Relaxed surfaces of Na2Ba3Ca5B6N12 (P2/m)

Miller indices refer to the conventional cell with roughly a = 6.5 Å, b = 10.0 Å, c = 6.9 Å, beta = 112.1°. A slab's termination, or an adsorbate's site, needn't be the most stable one. Unless it was free, the lattice is the bulk crystal's, which may come from another functional.

A (110) slab (12 B, 6 Ba, 10 Ca, 24 N and 4 Na atoms), relaxed in r2SCAN with the first 20 atoms held:
56
Lattice="6.8698 0 0 2.4352 11.654 0 0 0 26.0804" pbc="T T F"
N 5.969 4.866 11.262
N 3.399 6.885 11.272
N 3.741 10.523 11.293
N 5.467 0.991 11.384
N 7.999 9.58 12.87
Na 0 0 13.04
Ba 3.435 0 13.04
N 3.336 3.806 13.034
Ba 1.218 5.827 13.04
Na 4.653 5.827 13.04
N 5.969 7.848 13.046
Ca 3.577 8.72 12.989
B 6.981 8.718 12.951
B 2.324 2.936 13.13
Ca 5.728 2.934 13.091
N 1.306 2.074 13.211
N 3.838 10.663 14.696
N 5.564 1.131 14.787
N 5.906 4.769 14.809
N 3.336 6.788 14.818
Na 3.741 3.161 7.682
N 3.61 5.402 7.806
Ba 4.42 8.751 7.869
B 4.826 5.927 7.954
N 5.926 6.68 8.186
Ca 1.405 6.121 8.311
N 2.16 8.199 9.288
N 3.744 2.135 9.673
N 1.307 4.365 9.866
N 5.819 9.568 9.901
B 2.763 7.553 10.3
Ba 1.149 1.683 10.383
B 4.632 1.545 10.478
Ca 3.639 4.444 10.481
B 7.026 4.595 10.495
Ca 5.738 7.229 10.609
B 4.78 10.079 10.58
Ca 8.168 10.125 10.551
Ca 1.113 1.559 15.449
B 4.512 1.502 15.542
Ca 5.619 7.101 15.532
Ca 3.536 4.271 15.578
B 6.896 4.313 15.593
B 4.602 10.021 15.589
Ba 7.979 10.127 15.734
B 2.636 7.32 15.826
N 3.384 1.848 16.153
N 1.096 3.916 16.296
N 5.408 9.329 16.415
N 1.96 7.843 16.862
Ca 8.05 5.787 17.767
N 5.73 6.352 17.926
Na 2.722 2.897 18.047
B 4.635 5.573 18.089
N 3.411 5.054 18.163
Ba 4.162 8.344 18.382

A (110) slab (12 B, 6 Ba, 10 Ca, 24 N and 4 Na atoms), relaxed in r2SCAN with the first 24 atoms held:
56
Lattice="6.8698 0 0 2.4352 11.654 0 0 0 24.5825" pbc="T T F"
N 7.999 9.58 11.208
Ca 3.577 8.72 11.327
B 6.981 8.718 11.288
Na 0 0 11.378
Ba 3.435 0 11.378
Ca 5.728 2.934 11.429
N 3.336 3.806 11.372
Ba 1.218 5.827 11.378
Na 4.653 5.827 11.378
N 5.969 7.848 11.384
N 1.306 2.074 11.548
B 2.324 2.936 11.468
N 3.838 10.663 13.034
N 5.564 1.131 13.125
N 5.906 4.769 13.146
N 3.336 6.788 13.156
Ca 1.142 1.433 13.939
B 4.546 1.467 13.923
Ca 3.435 4.291 13.945
B 6.87 4.291 13.945
B 4.653 10.118 13.945
Ba 8.087 10.118 13.945
B 2.324 7.115 13.968
Ca 5.728 7.15 13.951
N 3.654 2.122 8.267
Ba 1.124 1.581 8.419
N 8.072 7.678 8.625
N 5.876 9.774 8.591
N 1.319 4.178 8.682
Ca 3.587 4.365 8.937
Ca 5.8 7.416 8.905
Ca 8.145 10.045 8.892
B 4.604 1.536 8.976
B 2.386 7.265 9.037
B 4.703 10.182 9.035
B 6.974 4.503 9.078
N 5.854 4.845 9.722
N 3.493 6.869 9.685
N 3.608 10.609 9.682
N 5.499 0.981 9.815
N 3.585 1.816 14.817
N 0.874 3.781 14.852
N 8.268 7.499 14.885
N 5.384 9.547 14.946
Ca 7.957 5.656 16.237
Ca 5.662 11.548 16.194
N 0.951 0.669 16.413
Ba 5.689 2.678 16.384
N 3.5 4.876 16.378
B 4.589 5.655 16.438
N 5.622 6.52 16.395
Na 2.248 2.817 16.531
Ba 3.543 8.385 16.497
Na 6.91 8.632 16.606
B 9.14 11.586 16.611
N 7.944 10.976 16.661

A (100) slab (12 B, 6 Ba, 10 Ca, 24 N and 4 Na atoms), relaxed in r2SCAN with the first 21 atoms held:
56
Lattice="6.8698 0 0 0 10.0011 0 0 0 27.7776" pbc="T T F"
B 2.217 0 11.822
Ba 5.652 0 11.822
Na 2.217 5.001 11.822
Ba 5.652 5.001 11.822
N 3.031 0 12.884
N 0.9 3.263 12.855
N 0.9 6.738 12.855
Ca 3.293 2.544 13.351
B 6.759 2.566 13.383
B 6.759 7.435 13.383
Ca 3.293 7.457 13.351
N 5.74 1.868 13.895
N 3.471 5.001 13.883
N 5.74 8.133 13.895
Ba 1 0 14.814
Na 4.435 0 14.814
Ca 1 5.001 14.814
B 4.435 5.001 14.814
N 3.129 1.868 15.732
N 5.398 5.001 15.744
N 3.129 8.133 15.732
Na 6.869 0 8.823
N 5.474 5.001 8.777
Ba 3.622 0 8.946
Ca 3.319 5.001 9.071
B 6.733 5.001 9.124
N 5.567 1.693 9.719
N 5.567 8.308 9.719
N 1.057 5.001 9.776
B 4.575 2.496 10.135
B 4.575 7.505 10.135
Ca 1.083 2.605 10.527
Ca 1.083 7.396 10.527
N 3.479 3.1 10.634
N 3.479 6.901 10.634
N 1.505 0 10.656
B 2.106 2.573 16.223
B 2.106 7.428 16.223
Ca 5.522 2.529 16.285
Ca 5.522 7.472 16.285
N 5.853 0 16.623
N 1.07 3.299 16.669
N 1.07 6.702 16.669
B 6.765 0 17.594
Na 6.567 5.001 17.78
Ba 3.227 5.001 17.884
Ba 3.579 0 18.278
N 0.876 0 18.495
N 5.511 3.037 18.675
N 5.511 6.964 18.675
Ca 0.813 2.254 19.006
Ca 0.813 7.747 19.006
B 4.312 2.784 19.208
B 4.312 7.217 19.208
N 3.014 2.614 19.433
N 3.014 7.387 19.433

A (010) slab (12 B, 6 Ba, 10 Ca, 24 N and 4 Na atoms), relaxed in r2SCAN with the first 28 atoms held:
56
Lattice="6.4594 0 0 -2.59 6.3629 0 0 0 34.0646" pbc="T T F"
Na 0 0 12.901
Ba 3.23 0 12.901
N 1.259 2.027 12.901
Ba -1.295 3.181 12.901
B 1.935 3.181 12.901
N 2.611 4.336 12.901
N 5.116 0.863 14.768
N -1.247 5.5 14.768
Ca 0.924 1.609 15.445
Ca 2.946 4.754 15.445
B 4.258 1.613 15.466
B -0.389 4.749 15.466
N 3.387 2.351 16.164
N 0.482 4.012 16.164
B 0 0 17.901
Ba 3.23 0 17.901
N 0.499 1.243 17.901
Ca -1.295 3.181 17.901
Na 1.935 3.181 17.901
N 3.371 5.12 17.901
N 3.387 2.351 19.639
N 0.482 4.012 19.639
B 4.258 1.613 20.336
B -0.389 4.749 20.336
Ca 0.924 1.609 20.357
Ca 2.946 4.754 20.357
N 5.116 0.863 21.034
N -1.247 5.5 21.034
Ba 3.23 0 7.643
Na 1.935 3.181 7.75
B 0 0 7.925
N 0.364 1.297 7.978
N 3.505 5.066 7.978
Ca -1.295 3.181 8.145
N 3.35 2.135 9.405
N 0.52 4.228 9.405
B 4.226 1.515 10.223
B -0.357 4.848 10.223
Ca 0.96 1.541 10.342
Ca 2.91 4.822 10.342
N 5.114 0.905 11.002
N -1.245 5.458 11.002
N 1.269 2.021 22.774
B 1.935 3.181 22.794
N 2.601 4.342 22.774
Na 0 0 22.881
Ba 3.23 0 22.95
Ba -1.295 3.181 23.095
N 5.217 0.754 24.848
N -1.348 5.609 24.848
Ca 1.047 1.649 25.332
Ca 2.822 4.714 25.332
B 4.273 1.551 25.365
B -0.404 4.812 25.365
N 3.29 2.419 25.522
N 0.58 3.944 25.522

A (120) slab (18 B, 9 Ba, 15 Ca, 36 N and 6 Na atoms), relaxed in r2SCAN with the first 35 atoms held:
84
Lattice="6.8698 0 0 -1.9993 15.5948 0 0 0 27.9074" pbc="T T F"
N 3.534 0.59 11.66
B 0 3.207 11.737
Ca 3.435 3.207 11.737
Ba -1 11.004 11.737
Na 2.435 11.004 11.737
N 3.336 5.824 11.814
N 0.963 2.493 12.334
N 3.741 12.907 12.581
B 2.324 5.866 12.688
Ca 5.728 5.904 12.684
B 4.759 13.747 12.788
Ca 1.293 13.758 12.751
N 3.838 9.523 12.975
N -1.099 14.6 12.984
N 1.306 5.921 13.551
Na 2.217 0.912 13.655
Ba 5.652 0.912 13.655
Ba 1.218 8.709 13.655
B 4.653 8.709 13.655
N 1.129 11.497 13.759
N 3.534 2.818 14.326
N 5.467 7.895 14.336
B 4.546 3.671 14.522
Ca 1.142 3.66 14.559
Ca 3.577 11.514 14.627
B 0.111 11.552 14.623
N 5.564 4.511 14.73
N 1.472 14.925 14.977
N -0.9 11.594 15.497
Na 0 6.414 15.574
Ba 3.435 6.414 15.574
Ca -1 14.211 15.574
B 2.435 14.211 15.574
N 0.9 1.234 15.651
N 3.399 13.497 16.171
Ba 3.089 0.251 7.771
Na 6.859 0.059 7.927
N 1.119 2.033 8.744
N -0.989 10.924 8.861
B 2.208 2.793 8.954
Ca 1.19 10.481 9.058
B 4.668 10.468 9.081
Ca 5.665 2.571 9.178
N 3.339 3.463 9.224
N -0.436 14.417 9.202
N 5.163 0.315 9.538
N 3.444 10.289 9.606
Ba 3.838 13.135 9.76
B 0.348 13.461 9.756
Na 4.554 5.421 9.853
Ba 1.155 5.506 10.051
N 1.169 12.605 10.377
N 5.821 7.217 10.516
B 4.348 0.425 10.618
B -0.023 8.07 10.587
N 1.124 8.75 10.717
Ca 1.252 0.47 10.932
Ca 3.589 8.301 10.932
N 5.948 3.926 11.06
N 1.298 8.436 16.217
B -0.172 1.344 16.428
B 2.306 9.28 16.487
Ca -1.149 9.217 16.562
N 1.335 4.977 16.745
N 3.325 10.12 16.686
Ca 3.189 1.285 16.751
N 5.557 1.416 17.099
B 2.238 4.181 17.342
Na 4.709 11.997 17.507
N 5.719 6.866 17.552
Ba 1.146 12.016 17.698
N 3.196 3.393 17.797
Ba 5.713 3.988 17.817
N -1.05 14.024 17.988
Ca 3.654 14.977 18.15
B 4.574 6.988 18.233
Ca 1.098 7.265 18.328
B 0.117 14.575 18.339
N 1.399 14.898 18.46
N 3.351 7.153 18.702
N -1.192 10.274 18.754
Ca 3.543 9.376 19.203
B -0.004 9.881 19.222
N 1.284 9.59 19.395

A (010) slab (24 B, 12 Ba, 20 Ca, 48 N and 8 Na atoms), relaxed in r2SCAN:
112
Lattice="6.4594 0 0 1.2795 12.7258 0 0 0 35.8022" pbc="T T F"
Ba 2.09 8.366 7.667
N 4.493 9.102 7.856
B 5.687 9.674 7.861
N 6.77 10.472 7.971
Ba 4.661 12.213 8.056
Na 1.343 12.447 8.104
N 5.091 0.756 9.565
N 2.762 12.096 9.827
N 2.477 7.125 9.858
N 5.297 5.724 10.208
B 4.296 1.592 10.278
Ca 4.724 8.001 10.303
B 6.201 4.787 10.459
Ca 3.1 4.864 10.541
B 1.661 7.939 10.527
Ca 6.964 10.994 10.53
B 3.541 11.225 10.495
Ca 0.857 1.652 10.61
N 0.659 3.95 10.991
N 3.503 2.328 11.068
N 7.31 8.748 11.215
N 4.416 10.478 11.16
Ba 6.943 6.368 12.757
B 0.02 0.013 12.917
Ba 3.307 0.036 12.894
N 0.472 1.276 12.906
Na 1.955 3.24 12.888
Ca 5.151 3.245 12.888
N 3.375 5.167 12.937
B 3.815 6.435 12.926
N 4.287 7.686 12.929
Na 5.796 9.544 12.911
N 7.282 11.49 12.912
Ca 2.599 9.517 12.968
N 3.392 2.395 14.601
N 0.446 4.039 14.597
N 7.238 8.711 14.649
N 4.376 10.428 14.652
B 4.254 1.658 15.312
Ca 2.926 4.822 15.348
B 6.058 4.784 15.319
B 1.656 7.978 15.344
B 3.486 11.158 15.335
Ca 0.916 1.65 15.352
Ca 4.801 7.996 15.376
Ca 6.81 11.127 15.372
N 5.102 0.896 16.008
N 5.215 5.529 16.041
N 2.611 11.894 16.026
N 2.529 7.271 16.069
Ba 3.224 0.033 17.892
Na 6.453 0.034 17.89
N 1.254 2.061 17.871
B 1.929 3.216 17.886
Ba 5.156 3.215 17.898
N 2.604 4.371 17.901
Na 3.864 6.397 17.912
Ba 7.094 6.396 17.911
N 5.124 8.424 17.931
Ba 2.566 9.577 17.904
B 5.798 9.579 17.916
N 6.473 10.733 17.901
N 5.119 0.908 19.733
N 5.201 5.531 19.776
N 2.512 7.259 19.794
N 2.625 11.892 19.761
Ca 0.932 1.633 20.427
Ca 2.94 4.764 20.431
Ca 4.785 8.013 20.45
B 4.246 1.615 20.458
B 6.076 4.795 20.467
B 1.664 8.021 20.49
B 3.468 11.147 20.483
Ca 6.795 11.185 20.455
N 3.368 2.348 21.153
N 0.506 4.065 21.15
N 7.262 8.758 21.201
N 4.315 10.402 21.205
Ca 5.189 3.155 22.834
B 6.405 0.072 22.877
N 0.418 1.324 22.873
Na 1.926 3.181 22.891
N 3.413 5.128 22.89
Ba 0.717 6.399 22.908
B 3.89 6.376 22.885
N 4.341 7.639 22.896
Ca 2.561 9.608 22.915
Na 5.825 9.602 22.914
N 7.244 11.53 22.865
Ba 3.074 0.005 23.045
N 3.441 2.386 24.588
N 0.547 4.115 24.643
N 0.913 8.691 24.735
N 4.528 10.313 24.811
Ca 4.726 8.015 25.192
B 4.251 1.576 25.275
Ca 3.094 4.631 25.272
B 6.131 4.862 25.307
B 3.611 11.15 25.343
Ca 6.969 11.227 25.261
Ca 0.854 1.638 25.499
B 1.706 7.954 25.525
N 2.707 12.087 25.594
N 5.067 0.762 25.944
N 5.352 5.734 25.975
N 2.501 7.119 26.237
Ba 0.791 5.85 27.746
Na 3.933 6.084 27.698
N 2.901 4.11 27.831
N 0.624 2.739 27.947
B 1.817 3.311 27.941
Ba 4.68 2.003 28.135
